Relaxed crystal structures

CaAlSiO4F (C2/c), relaxed in r2SCAN0:
{"group": "C2/c", "cell": {"a": 6.411, "b": 8.459, "c": 6.883, "beta": 114.79}, "sites": [["Ca", "4e", 0, 0.3352, 0.25], ["Al", "4a", 0, 0, 0], ["Si", "4e", 0, 0.6856, 0.25], ["O", "8f", 0.0976, 0.2053, 0.6112], ["O", "8f", 0.1961, 0.4341, 0.9072], ["F", "4e", 0, 0.067, 0.25]]}

AlSiSe3 (R-3), relaxed in r2SCAN:
{"group": "R-3", "cell": {"a": 6.299, "c": 20.671}, "sites": [["Al", "6c", 0, 0, 0.3334], ["Si", "6c", 0, 0, 0.0542], ["Se", "18f", 0.354, 0.0005, 0.079]]}
